Relaxed structures from a DFT study of gaseous Hf(NH2)2; name: diamidohafnium

They can include metastable forms and fragments. An ion may have rearranged or come apart. Learned potentials proposed many of the starting structures.

The neutral form of Hf(NH2)2 (4 H, 1 Hf and 2 N atoms, singlet), relaxed in ωB97X-D3(BJ):
7
pbc="F F F"
Hf 0.137 -0.015 -0.774
N 1.779 -0.267 0.348
H 2.662 -0.399 -0.143
H 1.956 -0.297 1.341
N -1.79 0.265 -0.292
H -2.449 0.385 -1.06
H -2.295 0.328 0.579

The cation of Hf(NH2)2 (4 H, 1 Hf and 2 N atoms, charge +1, doublet), relaxed in ωB97X-D3(BJ):
7
pbc="F F F"
Hf 0.162 0.07 -1.137
N 1.579 -0.226 0.177
H 2.567 -0.346 -0.029
H 1.455 -0.284 1.183
N -1.569 0.229 -0.245
H -2.463 0.39 -0.703
H -1.731 0.167 0.755

The anion of Hf(NH2)2 (4 H, 1 Hf and 2 N atoms, charge -1, doublet), relaxed in ωB97X-D3(BJ):
7
pbc="F F F"
Hf 0.125 -0.003 -0.702
N 1.872 -0.279 0.378
H 2.72 -0.391 -0.178
H 2.117 -0.334 1.355
N -1.888 0.279 -0.292
H -2.496 0.388 -1.104
H -2.451 0.34 0.544
